Relaxed structures: Pbam Ru5Si3(010) on Fd-3m Ge(100)

3 cells of Ru5Si3(010) on 4 of Ge(100), with [001] along [011]; the film is strained by +2.0% and −0.4% in the plane and −0.5% along its normal. The learned potential PET-MAD placed the film on the substrate, for up to three pairs of terminations. DFT then relaxed up to 6 Å on each side of the interface, with the rest of the substrate held and the rest of the film rigid, and the same atoms of each slab alone.

The interface (64 Ge, 8 H, 45 Ru and 27 Si atoms), relaxed in r2SCAN+rVV10:
144
Lattice="4.0008 0 0 0 16.0032 0 0 0 50.4" pbc="T T F"
H 1.194 2.016 6.891
H 2.812 2.007 6.896
H 1.194 6.016 6.891
H 2.812 6.008 6.896
H 1.194 10.017 6.891
H 2.812 10.009 6.896
H 1.194 14.018 6.891
H 2.812 14.01 6.896
Ge 0.005 2.009 7.836
Ge 0.005 6.01 7.836
Ge 0.005 10.011 7.836
Ge 0.005 14.011 7.836
Ge 0.003 0.008 9.213
Ge 0.003 4.009 9.213
Ge 0.003 8.01 9.213
Ge 0.003 12.011 9.213
Ge 2.004 0.005 10.622
Ge 2.004 4.005 10.622
Ge 2.004 8.006 10.622
Ge 2.004 12.007 10.622
Ge 2.001 2.005 12.043
Ge 2.001 6.005 12.043
Ge 2.001 10.006 12.043
Ge 2.001 14.007 12.043
Ge 0 2 13.46
Ge 0 6.001 13.46
Ge 0 10.002 13.46
Ge 0 14.003 13.46
Ge 0 0 14.874
Ge 0 4.001 14.874
Ge 0 8.002 14.874
Ge 0 12.002 14.874
Ge 2 0 16.289
Ge 2 4.001 16.289
Ge 2 8.002 16.289
Ge 2 12.002 16.289
Ge 2 2 17.703
Ge 2 6.001 17.703
Ge 2 10.002 17.703
Ge 2 14.003 17.703
Ge 0 2 19.118
Ge 0 6.001 19.118
Ge 0 10.002 19.118
Ge 0 14.003 19.118
Ge 0 0 20.532
Ge 0 4.001 20.532
Ge 0 8.002 20.532
Ge 0 12.002 20.532
Ge 2 0 21.947
Ge 2 4.001 21.947
Ge 2 8.002 21.947
Ge 2 12.002 21.947
Ge 2 2 23.361
Ge 2 6.001 23.361
Ge 2 10.002 23.361
Ge 2 14.003 23.361
Ge 0.05 1.916 24.794
Ge 0.037 6.093 24.78
Ge 3.955 9.909 24.801
Ge 3.967 14.046 24.783
Ge 0.266 4.025 26.034
Ge 3.58 11.978 26.032
Ge 0.054 7.975 26.422
Ge 0.246 15.976 26.352
Ge 2.315 4.066 27.45
Ge 1.51 12.003 27.416
Ge 2.341 0.01 27.924
Ge 2.105 7.933 28.042
Ge 1.404 2.259 28.846
Ge 1.019 13.847 28.914
Ge 1.016 10.173 29.003
Ge 1.08 5.685 29.16
Ru 3.1 4.26 29.846
Ru 3.04 14.674 30.006
Ru 3.02 9.296 30.066
Si 3.092 0.932 30.628
Si 3.031 11.713 30.638
Si 3.073 6.506 30.658
Ru 1.054 7.702 31.15
Ru 1.085 2.357 31.167
Ru 1.035 13.024 31.249
Ru 1.07 5.046 31.716
Ru 1.021 10.375 31.681
Ru 1.054 15.714 31.72
Si 3.075 3.813 32.347
Si 3.04 9.184 32.523
Si 3.049 14.472 32.49
Ru 3.064 1.486 32.888
Ru 3.075 6.763 32.974
Ru 3.042 12.107 32.959
Ru 1.061 8.579 33.835
Si 1.062 0.559 33.9
Ru 1.073 3.229 33.905
Si 1.072 5.814 33.931
Si 1.05 11.156 33.92
Ru 1.045 13.913 33.868
Ru 3.059 15.682 34.941
Ru 3.067 4.962 34.983
Ru 3.057 10.305 34.98
Si 3.066 2.576 35.273
Si 3.058 7.941 35.305
Si 3.056 13.3 35.3
Ru 1.059 1.385 36.091
Ru 1.059 6.719 36.091
Ru 1.059 12.053 36.091
Ru 1.063 4.053 36.535
Ru 1.063 9.387 36.535
Ru 1.063 14.722 36.535
Si 3.063 5.208 37.403
Si 3.063 10.543 37.403
Si 3.063 15.877 37.403
Ru 3.06 2.315 37.694
Ru 3.06 7.649 37.694
Ru 3.06 12.984 37.694
Ru 1.06 0.557 38.728
Si 1.059 3.211 38.722
Ru 1.06 5.891 38.728
Si 1.059 8.545 38.722
Ru 1.06 11.226 38.728
Si 1.059 13.879 38.722
Ru 3.06 4.105 39.772
Ru 3.06 9.439 39.772
Ru 3.06 14.774 39.772
Si 3.061 1.181 40.158
Si 3.061 6.515 40.158
Si 3.061 11.85 40.158
Ru 1.06 2.397 40.924
Ru 1.06 7.731 40.924
Ru 1.06 13.066 40.924
Ru 1.059 5.076 41.325
Ru 1.059 10.41 41.325
Ru 1.059 15.745 41.325
Si 3.059 3.8 42.191
Si 3.059 9.134 42.191
Si 3.059 14.468 42.191
Ru 3.06 1.385 42.621
Ru 3.06 6.72 42.621
Ru 3.06 12.054 42.621
Ru 1.057 3.351 43.448
Ru 1.057 8.686 43.448
Ru 1.057 14.02 43.448
Si 1.058 0.565 43.532
Si 1.058 5.9 43.532
Si 1.058 11.234 43.532

The strained slab of Pbam Ru5Si3(010) alone (45 Ru and 27 Si atoms), relaxed in r2SCAN+rVV10:
72
Lattice="4.0008 0 0 0 16.0032 0 0 0 26.88" pbc="T T F"
Ru 3.072 3.516 6.895
Ru 3.072 8.85 6.895
Ru 3.072 14.185 6.895
Si 3.072 0.799 6.992
Si 3.072 6.134 6.992
Si 3.072 11.468 6.992
Ru 1.072 2.314 7.71
Ru 1.072 7.648 7.71
Ru 1.072 12.982 7.71
Ru 1.072 5.09 8.061
Ru 1.072 10.424 8.061
Ru 1.072 15.759 8.061
Si 3.072 4.022 9.152
Si 3.072 9.356 9.152
Si 3.072 14.691 9.152
Ru 3.072 1.464 9.324
Ru 3.072 6.798 9.324
Ru 3.072 12.133 9.324
Si 1.072 0.497 10.324
Ru 1.072 3.21 10.259
Si 1.072 5.832 10.324
Ru 1.072 8.544 10.259
Si 1.072 11.166 10.324
Ru 1.072 13.878 10.259
Ru 3.072 5.001 11.399
Ru 3.072 10.335 11.399
Ru 3.072 15.67 11.399
Si 3.071 2.597 11.748
Si 3.071 7.931 11.748
Si 3.071 13.266 11.748
Ru 1.07 1.367 12.535
Ru 1.07 6.701 12.535
Ru 1.07 12.036 12.535
Ru 1.074 4.035 12.979
Ru 1.074 9.37 12.979
Ru 1.074 14.704 12.979
Si 3.074 5.191 13.847
Si 3.074 10.525 13.847
Si 3.074 15.86 13.847
Ru 3.071 2.297 14.137
Ru 3.071 7.632 14.137
Ru 3.071 12.966 14.137
Ru 1.071 0.539 15.172
Si 1.07 3.193 15.166
Ru 1.071 5.874 15.172
Si 1.07 8.527 15.166
Ru 1.071 11.208 15.172
Si 1.07 13.862 15.166
Ru 3.071 4.087 16.215
Ru 3.071 9.422 16.215
Ru 3.071 14.756 16.215
Si 3.072 1.163 16.601
Si 3.072 6.498 16.601
Si 3.072 11.832 16.601
Ru 1.071 2.379 17.368
Ru 1.071 7.714 17.368
Ru 1.071 13.048 17.368
Ru 1.07 5.058 17.769
Ru 1.07 10.393 17.769
Ru 1.07 15.727 17.769
Si 3.07 3.782 18.635
Si 3.07 9.116 18.635
Si 3.07 14.451 18.635
Ru 3.071 1.368 19.065
Ru 3.071 6.702 19.065
Ru 3.071 12.037 19.065
Ru 1.068 3.334 19.892
Ru 1.068 8.668 19.892
Ru 1.068 14.002 19.892
Si 1.069 0.548 19.975
Si 1.069 5.882 19.975
Si 1.069 11.217 19.975

The interface (64 Ge, 8 H, 45 Ru and 27 Si atoms), relaxed in r2SCAN+rVV10:
144
Lattice="4.0008 0 0 0 16.0032 0 0 0 50.4" pbc="T T F"
H 1.194 2.016 6.83
H 2.812 2.007 6.835
H 1.194 6.016 6.83
H 2.812 6.008 6.835
H 1.194 10.017 6.83
H 2.812 10.009 6.835
H 1.194 14.018 6.83
H 2.812 14.01 6.835
Ge 0.005 2.009 7.774
Ge 0.005 6.01 7.774
Ge 0.005 10.011 7.774
Ge 0.005 14.011 7.774
Ge 0.003 0.008 9.152
Ge 0.003 4.009 9.152
Ge 0.003 8.01 9.152
Ge 0.003 12.011 9.152
Ge 2.004 0.005 10.56
Ge 2.004 4.005 10.56
Ge 2.004 8.006 10.56
Ge 2.004 12.007 10.56
Ge 2.001 2.005 11.982
Ge 2.001 6.005 11.982
Ge 2.001 10.006 11.982
Ge 2.001 14.007 11.982
Ge 0 2 13.398
Ge 0 6.001 13.398
Ge 0 10.002 13.398
Ge 0 14.003 13.398
Ge 0 0 14.813
Ge 0 4.001 14.813
Ge 0 8.002 14.813
Ge 0 12.002 14.813
Ge 2 0 16.227
Ge 2 4.001 16.227
Ge 2 8.002 16.227
Ge 2 12.002 16.227
Ge 2 2 17.642
Ge 2 6.001 17.642
Ge 2 10.002 17.642
Ge 2 14.003 17.642
Ge 0 2 19.056
Ge 0 6.001 19.056
Ge 0 10.002 19.056
Ge 0 14.003 19.056
Ge 0 0 20.471
Ge 0 4.001 20.471
Ge 0 8.002 20.471
Ge 0 12.002 20.471
Ge 2 0 21.885
Ge 2 4.001 21.885
Ge 2 8.002 21.885
Ge 2 12.002 21.885
Ge 2 2 23.3
Ge 2 6.001 23.3
Ge 2 10.002 23.3
Ge 2 14.003 23.3
Ge 0 1.996 24.726
Ge 0 6.041 24.692
Ge 4 10 24.736
Ge 0 14.027 24.724
Ge 0 4.043 26.064
Ge 3.998 12.03 26.125
Ge 0 0.009 26.191
Ge 3.998 7.989 26.173
Ge 2.001 4.114 27.473
Ge 1.997 12.011 27.525
Ge 1.997 7.996 27.604
Ge 2.001 0.025 27.678
Ge 1.997 2.156 28.902
Ge 1.995 10.037 29.007
Ge 1.994 13.958 29.081
Ge 1.995 5.99 29.152
Si 3.996 2.168 30.42
Ru 3.996 4.936 30.425
Ru 3.995 14.984 30.438
Ru 3.995 9.979 30.547
Si 3.995 12.453 30.508
Si 3.995 7.426 30.587
Ru 1.996 2.918 31.335
Ru 1.994 13.325 31.499
Ru 1.994 8.243 31.553
Si 1.995 15.72 31.837
Si 1.995 5.232 31.876
Si 1.995 10.599 31.913
Ru 3.995 1.048 32.464
Ru 3.995 6.468 32.708
Ru 3.995 11.739 32.733
Ru 3.995 3.784 33.058
Ru 3.995 14.403 33.089
Ru 3.995 9.117 33.188
Si 1.995 2.535 33.812
Si 1.994 7.895 33.951
Si 1.994 13.299 34.006
Ru 1.994 0.15 34.203
Ru 1.994 5.496 34.281
Ru 1.994 10.869 34.313
Ru 3.995 1.94 35.265
Si 3.995 4.575 35.303
Ru 3.995 7.27 35.345
Si 3.995 9.95 35.349
Ru 3.995 12.643 35.334
Si 3.995 15.32 35.292
Ru 1.994 3.725 36.349
Ru 1.994 9.059 36.349
Ru 1.994 14.393 36.349
Si 1.995 1.288 36.64
Si 1.995 6.623 36.64
Si 1.995 11.957 36.64
Ru 3.994 0.129 37.507
Ru 3.994 5.463 37.507
Ru 3.994 10.797 37.507
Ru 3.998 2.797 37.951
Ru 3.998 8.131 37.951
Ru 3.998 13.466 37.951
Si 1.997 3.953 38.819
Si 1.997 9.287 38.819
Si 1.997 14.621 38.819
Ru 1.994 1.051 39.062
Ru 1.994 6.385 39.062
Ru 1.994 11.72 39.062
Si 3.994 1.933 40.144
Si 3.994 7.267 40.144
Si 3.994 12.602 40.144
Ru 3.994 4.661 40.22
Ru 3.994 9.996 40.22
Ru 3.994 15.33 40.22
Ru 1.993 2.869 41.142
Ru 1.993 8.204 41.142
Ru 1.993 13.538 41.142
Si 1.994 0.104 41.339
Si 1.994 5.438 41.339
Si 1.994 10.773 41.339
Ru 3.993 1.259 42.415
Ru 3.993 6.593 42.415
Ru 3.993 11.927 42.415
Ru 3.998 3.846 42.815
Ru 3.998 9.18 42.815
Ru 3.998 14.515 42.815
Si 1.991 2.216 43.483
Si 1.991 7.551 43.483
Si 1.991 12.885 43.483
Ru 1.995 4.986 43.592
Ru 1.995 10.321 43.592
Ru 1.995 15.655 43.592

The strained slab of Pbam Ru5Si3(010) alone (45 Ru and 27 Si atoms), relaxed in r2SCAN+rVV10:
72
Lattice="4.0008 0 0 0 16.0032 0 0 0 26.88" pbc="T T F"
Si 3.993 1.985 6.862
Si 3.993 7.319 6.862
Si 3.993 12.653 6.862
Ru 3.993 4.71 6.964
Ru 3.993 10.044 6.965
Ru 3.993 15.378 6.965
Ru 1.993 2.813 7.785
Ru 1.993 8.147 7.785
Ru 1.993 13.479 7.785
Si 1.993 5.179 8.243
Si 1.993 10.513 8.243
Si 1.993 15.845 8.243
Ru 3.993 1.127 9.065
Ru 3.993 6.462 9.065
Ru 3.993 11.796 9.066
Ru 3.994 3.786 9.501
Ru 3.994 9.12 9.501
Ru 3.994 14.454 9.501
Si 1.993 2.563 10.249
Si 1.993 7.898 10.249
Si 1.993 13.232 10.249
Ru 1.993 0.175 10.636
Ru 1.993 5.51 10.636
Ru 1.993 10.844 10.636
Ru 3.994 1.954 11.714
Si 3.993 4.612 11.706
Ru 3.994 7.288 11.715
Si 3.993 9.946 11.706
Ru 3.994 12.623 11.715
Si 3.993 15.281 11.706
Ru 1.993 3.732 12.737
Ru 1.993 9.067 12.737
Ru 1.993 14.401 12.737
Si 1.993 1.296 13.028
Si 1.993 6.631 13.028
Si 1.993 11.965 13.028
Ru 3.992 0.136 13.895
Ru 3.992 5.471 13.895
Ru 3.992 10.805 13.895
Ru 3.996 2.805 14.339
Ru 3.996 8.139 14.339
Ru 3.996 13.474 14.339
Si 1.996 3.96 15.207
Si 1.996 9.295 15.207
Si 1.996 14.629 15.207
Ru 1.993 1.059 15.45
Ru 1.993 6.393 15.45
Ru 1.993 11.727 15.45
Si 3.992 1.941 16.532
Si 3.992 7.275 16.532
Si 3.992 12.61 16.532
Ru 3.993 4.669 16.608
Ru 3.993 10.004 16.608
Ru 3.993 15.338 16.608
Ru 1.992 2.877 17.53
Ru 1.992 8.212 17.53
Ru 1.992 13.546 17.53
Si 1.992 0.112 17.727
Si 1.992 5.446 17.727
Si 1.992 10.78 17.727
Ru 3.991 1.266 18.803
Ru 3.991 6.601 18.803
Ru 3.991 11.935 18.803
Ru 3.996 3.854 19.203
Ru 3.996 9.188 19.203
Ru 3.996 14.523 19.203
Si 1.99 2.224 19.871
Si 1.99 7.559 19.871
Si 1.99 12.893 19.871
Ru 1.994 4.994 19.979
Ru 1.994 10.329 19.979
Ru 1.994 15.663 19.979

The interface (64 Ge, 8 H, 45 Ru and 27 Si atoms), relaxed in r2SCAN+rVV10:
144
Lattice="4.0008 0 0 0 16.0032 0 0 0 50.4" pbc="T T F"
H 1.194 2.016 6.775
H 2.812 2.007 6.78
H 1.194 6.016 6.775
H 2.812 6.008 6.78
H 1.194 10.017 6.775
H 2.812 10.009 6.78
H 1.194 14.018 6.775
H 2.812 14.01 6.78
Ge 0.005 2.009 7.719
Ge 0.005 6.01 7.719
Ge 0.005 10.011 7.719
Ge 0.005 14.011 7.719
Ge 0.003 0.008 9.097
Ge 0.003 4.009 9.097
Ge 0.003 8.01 9.097
Ge 0.003 12.011 9.097
Ge 2.004 0.005 10.506
Ge 2.004 4.005 10.506
Ge 2.004 8.006 10.506
Ge 2.004 12.007 10.506
Ge 2.001 2.005 11.927
Ge 2.001 6.005 11.927
Ge 2.001 10.006 11.927
Ge 2.001 14.007 11.927
Ge 0 2 13.344
Ge 0 6.001 13.344
Ge 0 10.002 13.344
Ge 0 14.003 13.344
Ge 0 0 14.758
Ge 0 4.001 14.758
Ge 0 8.002 14.758
Ge 0 12.002 14.758
Ge 2 0 16.172
Ge 2 4.001 16.172
Ge 2 8.002 16.172
Ge 2 12.002 16.172
Ge 2 2 17.587
Ge 2 6.001 17.587
Ge 2 10.002 17.587
Ge 2 14.003 17.587
Ge 0 2 19.002
Ge 0 6.001 19.002
Ge 0 10.002 19.002
Ge 0 14.003 19.002
Ge 0 0 20.416
Ge 0 4.001 20.416
Ge 0 8.002 20.416
Ge 0 12.002 20.416
Ge 2 0 21.831
Ge 2 4.001 21.831
Ge 2 8.002 21.831
Ge 2 12.002 21.831
Ge 2 2 23.245
Ge 2 6.001 23.245
Ge 2 10.002 23.245
Ge 2 14.003 23.245
Ge 0 14.043 24.633
Ge 4 2.034 24.681
Ge 4 6.043 24.687
Ge 0 9.99 24.657
Ge 0 12.033 25.985
Ge 3.998 0.008 26.084
Ge 3.998 4.05 26.108
Ge 0 8.041 26.159
Ge 2 12.075 27.38
Ge 1.997 0.031 27.501
Ge 1.997 4.047 27.52
Ge 2 8.032 27.633
Ge 1.995 2.029 28.929
Ge 1.997 10.183 28.899
Ge 1.994 14.002 28.922
Ge 1.995 5.998 29.067
Ru 3.995 12.958 30.198
Ru 3.995 6.772 30.448
Si 3.996 10.337 30.361
Ru 3.995 1.886 30.534
Si 3.995 4.373 30.528
Si 3.994 15.416 30.488
Si 1.994 7.958 31.464
Ru 1.995 10.99 31.458
Si 1.994 2.801 31.562
Si 1.994 13.481 31.56
Ru 1.994 0.133 31.676
Ru 1.994 5.261 31.669
Ru 3.995 8.967 32.329
Ru 3.994 14.33 32.623
Ru 3.995 3.58 32.771
Si 3.994 6.039 32.929
Si 3.994 0.751 32.999
Si 3.995 11.335 33.045
Ru 1.994 7.275 33.726
Ru 1.994 1.93 33.801
Ru 1.994 12.612 33.771
Ru 1.994 9.957 34.172
Ru 1.994 15.273 34.25
Ru 1.994 4.597 34.259
Si 3.994 8.771 34.98
Si 3.994 14.103 35.108
Si 3.994 3.484 35.203
Ru 3.995 6.366 35.347
Ru 3.995 1.033 35.405
Ru 3.995 11.679 35.405
Si 1.995 0.143 36.427
Ru 1.993 2.811 36.432
Si 1.995 5.477 36.427
Ru 1.993 8.145 36.432
Si 1.995 10.812 36.427
Ru 1.993 13.479 36.432
Ru 3.994 4.56 37.481
Ru 3.994 9.894 37.481
Ru 3.994 15.229 37.481
Si 3.995 2.123 37.772
Si 3.995 7.458 37.772
Si 3.995 12.792 37.772
Ru 1.993 0.964 38.639
Ru 1.993 6.298 38.639
Ru 1.993 11.632 38.639
Ru 1.996 3.621 39.097
Ru 1.996 8.955 39.097
Ru 1.996 14.29 39.097
Si 3.997 4.831 39.906
Si 3.997 10.165 39.906
Si 3.997 15.5 39.906
Ru 3.995 1.944 40.289
Ru 3.995 7.279 40.289
Ru 3.995 12.613 40.289
Ru 1.996 0.104 41.23
Ru 1.996 5.439 41.23
Ru 1.996 10.773 41.23
Si 1.996 2.74 41.297
Si 1.996 8.074 41.297
Si 1.996 13.409 41.297
Ru 3.995 3.799 42.529
Ru 3.995 9.133 42.529
Ru 3.995 14.468 42.529
Si 3.992 0.942 42.628
Si 3.992 6.276 42.628
Si 3.992 11.61 42.628
Ru 1.99 1.909 43.47
Ru 1.99 7.244 43.47
Ru 1.99 12.578 43.47
Ru 1.996 4.656 43.651
Ru 1.996 9.991 43.651
Ru 1.996 15.325 43.651

The strained slab of Pbam Ru5Si3(010) alone (45 Ru and 27 Si atoms), relaxed in r2SCAN+rVV10:
72
Lattice="4.0008 0 0 0 16.0032 0 0 0 26.88" pbc="T T F"
Si 3.99 4.637 6.838
Si 3.99 9.972 6.838
Si 3.99 15.307 6.838
Ru 3.99 1.918 6.98
Ru 3.99 7.25 6.981
Ru 3.99 12.586 6.981
Si 1.989 2.882 7.875
Si 1.989 8.216 7.874
Si 1.989 13.552 7.874
Ru 1.989 0.148 7.953
Ru 1.989 5.481 7.953
Ru 1.989 10.816 7.953
Ru 3.99 3.751 9.069
Ru 3.99 9.086 9.069
Ru 3.99 14.422 9.069
Si 3.99 0.883 9.287
Si 3.99 6.216 9.287
Si 3.99 11.551 9.287
Ru 1.989 2.019 10.128
Ru 1.989 7.353 10.128
Ru 1.989 12.688 10.128
Ru 1.989 4.69 10.59
Ru 1.989 10.024 10.59
Ru 1.989 15.359 10.59
Si 3.989 3.542 11.519
Si 3.989 8.876 11.518
Si 3.989 14.21 11.518
Ru 3.99 1.101 11.735
Ru 3.99 6.435 11.735
Ru 3.99 11.769 11.735
Si 1.99 0.211 12.786
Ru 1.988 2.879 12.791
Si 1.99 5.545 12.786
Ru 1.988 8.213 12.791
Si 1.99 10.88 12.786
Ru 1.988 13.548 12.791
Ru 3.99 4.628 13.84
Ru 3.99 9.962 13.84
Ru 3.99 15.297 13.84
Si 3.99 2.192 14.131
Si 3.99 7.526 14.131
Si 3.99 12.861 14.131
Ru 1.988 1.032 14.998
Ru 1.988 6.366 14.998
Ru 1.988 11.701 14.998
Ru 1.991 3.689 15.456
Ru 1.991 9.024 15.456
Ru 1.991 14.358 15.456
Si 3.992 4.899 16.265
Si 3.992 10.234 16.265
Si 3.992 15.568 16.265
Ru 3.99 2.013 16.649
Ru 3.99 7.347 16.649
Ru 3.99 12.681 16.649
Ru 1.991 0.173 17.59
Ru 1.991 5.507 17.59
Ru 1.991 10.842 17.59
Si 1.991 2.808 17.656
Si 1.991 8.143 17.656
Si 1.991 13.477 17.656
Ru 3.991 3.867 18.888
Ru 3.991 9.202 18.888
Ru 3.991 14.536 18.888
Si 3.987 1.01 18.988
Si 3.987 6.344 18.988
Si 3.987 11.679 18.988
Ru 1.985 1.978 19.829
Ru 1.985 7.312 19.829
Ru 1.985 12.646 19.829
Ru 1.992 4.724 20.011
Ru 1.992 10.059 20.011
Ru 1.992 15.393 20.011
